Relaxed crystal structures

CsAgCuNbTe4 (Ama2), relaxed in r2SCAN+rVV10:
{"group": "Ama2", "cell": {"a": 8.227, "b": 20.704, "c": 6.313}, "sites": [["Cs", "4b", 0.25, 0.8111, 0.75], ["Ag", "4b", 0.25, 0.1038, 0.4886], ["Cu", "4a", 0, 0, -0.0011], ["Nb", "4b", 0.25, 0.1037, -0.0113], ["Te", "8c", 0.9837, 0.1042, 0.2222], ["Te", "4b", 0.25, 0.997, 0.7511], ["Te", "4b", 0.25, 0.2094, 0.7567]]}

CsAgCuVTe4 (Ama2), relaxed in r2SCAN+rVV10:
{"group": "Ama2", "cell": {"a": 8.119, "b": 20.372, "c": 6.274}, "sites": [["Cs", "4b", 0.25, 0.8098, 0.75], ["Ag", "4b", 0.25, 0.105, 0.4834], ["Cu", "4a", 0, 0, -0.0034], ["V", "4b", 0.25, 0.103, -0.0158], ["Te", "8c", 0.9893, 0.1066, 0.2079], ["Te", "4b", 0.25, 0.999, 0.7505], ["Te", "4b", 0.25, 0.2069, 0.7666]]}

CsCuSiTe3 (C2221), relaxed in r2SCAN+rVV10:
{"group": "C222_1", "cell": {"a": 9.329, "b": 13.04, "c": 6.634}, "sites": [["Cs", "4b", 0, 0.64, 0.25], ["Si", "4a", 0.1266, 0, 0], ["Cu", "4a", 0.869, 0, 0], ["Te", "4b", 0, 0.1282, 0.25], ["Te", "8c", 0.2576, 0.8833, 0.2312]]}

CsLiSiTe3 (C2221), relaxed in r2SCAN+rVV10:
{"group": "C222_1", "cell": {"a": 10.374, "b": 12.782, "c": 6.382}, "sites": [["Cs", "4b", 0, 0.646, 0.25], ["Si", "4a", 0.1396, 0, 0], ["Li", "4a", 0.8307, 0, 0], ["Te", "4b", 0, 0.1162, 0.25], ["Te", "8c", 0.2612, 0.8693, 0.2037]]}

CsCuGeTe3 (C2221), relaxed in r2SCAN+rVV10:
{"group": "C222_1", "cell": {"a": 9.376, "b": 13.007, "c": 6.732}, "sites": [["Cs", "4b", 0, 0.6387, 0.25], ["Ge", "4a", 0.1302, 0, 0], ["Cu", "4a", 0.8643, 0, 0], ["Te", "4b", 0, 0.1314, 0.25], ["Te", "8c", 0.2601, 0.8804, 0.2405]]}

CsAgCuVTe4 (Pna21), relaxed in r2SCAN+rVV10:
{"group": "Pna2_1", "cell": {"a": 8.132, "b": 20.299, "c": 6.235}, "sites": [["Cs", "4a", 0.3024, 0.0587, 0.75], ["Ag", "4a", 0.2981, 0.357, 0.488], ["Cu", "4a", 0.0406, 0.2541, 0.9989], ["V", "4a", 0.3004, 0.3535, 0.9884], ["Te", "4a", 0.0375, 0.3613, 0.2113], ["Te", "4a", 0.5593, 0.3522, 0.2132], ["Te", "4a", 0.2908, 0.2495, 0.7523], ["Te", "4a", 0.3158, 0.4584, 0.7741]]}

CsCuAuNbTe4 (Pna21), relaxed in r2SCAN+rVV10:
{"group": "Pna2_1", "cell": {"a": 8.241, "b": 20.66, "c": 6.147}, "sites": [["Cs", "4a", 0.3042, 0.059, 0.75], ["Au", "4a", 0.2997, 0.3558, 0.4931], ["Cu", "4a", 0.0406, 0.2542, 0.001], ["Nb", "4a", 0.3014, 0.3539, 0.9926], ["Te", "4a", 0.0321, 0.359, 0.23], ["Te", "4a", 0.5668, 0.3489, 0.2322], ["Te", "4a", 0.2906, 0.2471, 0.7476], ["Te", "4a", 0.3193, 0.461, 0.7599]]}

CsCuAuVTe4 (Pna21), relaxed in r2SCAN+rVV10:
{"group": "Pna2_1", "cell": {"a": 8.148, "b": 20.403, "c": 6.062}, "sites": [["Cs", "4a", 0.3136, 0.0585, 0.75], ["Au", "4a", 0.3097, 0.358, 0.4926], ["Cu", "4a", 0.0503, 0.2547, 0.0024], ["V", "4a", 0.312, 0.3532, 0.9924], ["Te", "4a", 0.0475, 0.3614, 0.2198], ["Te", "4a", 0.5722, 0.3508, 0.2219], ["Te", "4a", 0.3005, 0.2493, 0.7499], ["Te", "4a", 0.3313, 0.4589, 0.7769]]}

Cs2Ag2Cu2TaVTe8 (P21), relaxed in r2SCAN+rVV10:
{"group": "P2_1", "cell": {"a": 20.444, "b": 6.272, "c": 8.192, "beta": 90.28}, "sites": [["Cs", "2a", 0.0612, 0.7506, 0.2933], ["Cs", "2a", 0.4436, 0.75, 0.7977], ["Ag", "2a", 0.3569, 0.485, 0.2921], ["Ag", "2a", 0.1458, 0.4903, 0.7907], ["Cu", "2a", 0.2556, 0.9977, 0.0346], ["Cu", "2a", 0.2481, 0.9975, 0.5343], ["V", "2a", 0.3547, 0.9862, 0.2949], ["Ta", "2a", 0.148, 0.9894, 0.7923], ["Te", "2a", 0.3627, 0.2076, 0.034], ["Te", "2a", 0.3541, 0.2101, 0.5517], ["Te", "2a", 0.2512, 0.7536, 0.2847], ["Te", "2a", 0.4582, 0.7697, 0.3115], ["Te", "2a", 0.1422, 0.2221, 0.5234], ["Te", "2a", 0.151, 0.2241, 0.058], ["Te", "2a", 0.2553, 0.7475, 0.7845], ["Te", "2a", 0.0401, 0.7633, 0.8048]]}

Cs2Ag2Cu2TaVTe8 (P21), relaxed in r2SCAN+rVV10:
{"group": "P2_1", "cell": {"a": 20.714, "b": 5.963, "c": 8.472, "beta": 90.01}, "sites": [["Cs", "2a", 0.0668, 0.75, 0.2933], ["Cs", "2a", 0.4355, 0.7433, 0.7942], ["Cu", "2a", 0.3637, 0.4841, 0.2956], ["Cu", "2a", 0.1395, 0.4906, 0.7973], ["Ag", "2a", 0.261, 1.0116, 0.0262], ["Ag", "2a", 0.2433, 1.0108, 0.525], ["V", "2a", 0.3593, 0.9853, 0.2972], ["Ta", "2a", 0.1439, 0.9908, 0.797], ["Te", "2a", 0.3763, 0.2322, 0.0528], ["Te", "2a", 0.3587, 0.2339, 0.5393], ["Te", "2a", 0.2612, 0.7196, 0.2786], ["Te", "2a", 0.4588, 0.752, 0.3239], ["Te", "2a", 0.1291, 0.2488, 0.5447], ["Te", "2a", 0.1468, 0.249, 0.0488], ["Te", "2a", 0.2454, 0.7145, 0.7784], ["Te", "2a", 0.0401, 0.7475, 0.8222]]}

Cs2Ag2Cu2TaVTe8 (P1), relaxed in r2SCAN+rVV10:
{"group": "P1", "cell": {"a": 10.732, "b": 6.281, "c": 8.186, "alpha": 90.05, "beta": 92.91, "gamma": 73.1}, "sites": [["Cs", "1a", 0.619, 0.94, 0.217], ["Cs", "1a", 0.3826, 0.5499, 0.7729], ["Ag", "1a", 0.2129, 0.3739, 0.258], ["Ag", "1a", 0.7936, 0.5858, 0.7299], ["Cu", "1a", 0.0036, 0.9915, -0.006], ["Cu", "1a", 0.0021, 0.9893, 0.4929], ["V", "1a", 0.2083, 0.8767, 0.2597], ["Ta", "1a", 0.7961, 0.0841, 0.7287], ["Te", "1a", 0.2178, 0.0934, 0.0001], ["Te", "1a", 0.2126, 0.0981, 0.5173], ["Te", "1a", 1.0017, 0.7465, 0.2425], ["Te", "1a", 0.4153, 0.5581, 0.2815], ["Te", "1a", 0.7938, 0.3193, 0.4621], ["Te", "1a", 0.7917, 0.3198, 0.9968], ["Te", "1a", 0.0104, 0.737, 0.7446], ["Te", "1a", 0.582, 0.9617, 0.7087]]}

Cs2Ag2Cu2TaVTe8 (P2), relaxed in r2SCAN+rVV10:
{"group": "P2", "cell": {"a": 5.972, "b": 6.236, "c": 15.585, "beta": 90.25}, "sites": [["V", "1a", 0, 0, 0], ["Ag", "1a", 0, 0.4991, 0], ["Cu", "1c", 0.5, 0.0002, 0], ["Ta", "1d", 0.5, -0.0081, 0.5], ["Ag", "1d", 0.5, 0.4907, 0.5], ["Cu", "1b", 0, -0.008, 0.5], ["Cs", "2e", 0.2547, 0.7201, 0.2473], ["Te", "2e", 0.2487, 0.22, 0.0986], ["Te", "2e", 0.7536, 0.778, 0.0983], ["Te", "2e", 0.2403, 0.2215, 0.3983], ["Te", "2e", 0.7569, 0.7592, 0.3989]]}
